Relaxed structures from a DFT study of these cases:
- bulk wurtzite Al0.67Sc0.33N; ordered alloy with zigzag chains of the rarer cation, stress-free
- bulk fcc Ir; stress-free
- a shorted capacitor of wurtzite Al0.67Sc0.33N (0001) between Ir(111) electrodes; 8 cation planes thick, ordered alloy with zigzag chains of the rarer cation, fcc Ir strained to fit the film, abrupt single-domain model

They can include metastable forms, forms that only their symmetry keeps from distorting, and reference structures, such as a clean host or a free molecule. Many lattices were held, and may come from another functional. Learned potentials proposed many of the starting structures, and made any amorphous part.

A periodic stack of film and electrode (16 Al, 20 Ir, 24 N and 8 Sc atoms), relaxed in r2SCAN+rVV10 with its third lattice vector free:
68
Lattice="5.6364 0 0 -2.8182 4.9051 0 -1.0688 -0.2442 31.0286" pbc="T T T"
N 2.876 1.737 1.84
N 0.098 3.048 1.818
N 2.663 4.848 2.021
Sc -0.881 4.839 2.345
Al -0.966 1.623 2.429
Al 1.856 3.176 2.458
N -1.04 1.734 4.311
N 1.779 3.079 4.333
N -0.804 4.854 4.502
Sc -2.893 4.86 4.845
Al 2.821 1.63 4.925
Al -0.001 3.174 4.93
N 2.899 1.729 6.804
N 0.077 3.07 6.807
N -0.153 -0.052 7.007
Sc 1.94 -0.052 7.336
Al -0.963 1.631 7.42
Al 1.856 3.168 7.415
N -1.042 1.733 9.297
N 1.777 3.063 9.294
N 2.018 -0.054 9.489
Sc -0.078 -0.055 9.801
Al 2.82 1.628 9.911
Al 0.004 3.169 9.91
N 2.894 1.727 11.791
N 0.077 3.068 11.791
N -0.159 -0.056 11.944
Sc 1.921 -0.055 12.301
Al -0.959 1.616 12.388
Al 1.859 3.179 12.389
N -1.027 1.705 14.268
N 1.792 3.087 14.27
N 1.994 -0.057 14.46
Sc -0.076 -0.055 14.857
Al 2.822 1.625 14.866
Al 0.003 3.166 14.866
N 2.911 1.729 16.732
N 0.093 3.058 16.732
N -0.166 -0.056 17.07
Sc 1.967 -0.059 17.347
Al -0.966 1.656 17.424
Al 1.856 3.135 17.417
Ir -0.041 -0.029 19.688
Ir -1.452 2.419 19.814
Ir 1.388 2.419 19.818
Ir 2.819 -0.029 19.862
Ir -0.064 1.555 21.928
Ir -1.445 4.085 21.938
Ir 2.772 1.608 21.963
Ir 1.434 4.043 21.951
Ir 1.357 0.774 24.113
Ir 4.183 0.772 24.125
Ir -0.015 3.232 24.083
Ir 2.81 3.219 24.12
Ir -0.108 -0.023 26.334
Ir 2.773 -0.032 26.304
Ir 1.457 2.344 26.25
Ir -1.403 2.481 26.303
Ir 2.977 1.556 28.427
Ir 0.035 1.656 28.387
Ir 1.269 3.904 28.395
Ir -1.534 4.22 28.484
N 0.684 2.813 30.259
N 3.476 1.529 30.466
N -1.819 4.606 30.654
Sc 1.708 4.661 30.863
Al 1.729 1.39 30.987
Al -1.075 2.947 30.971
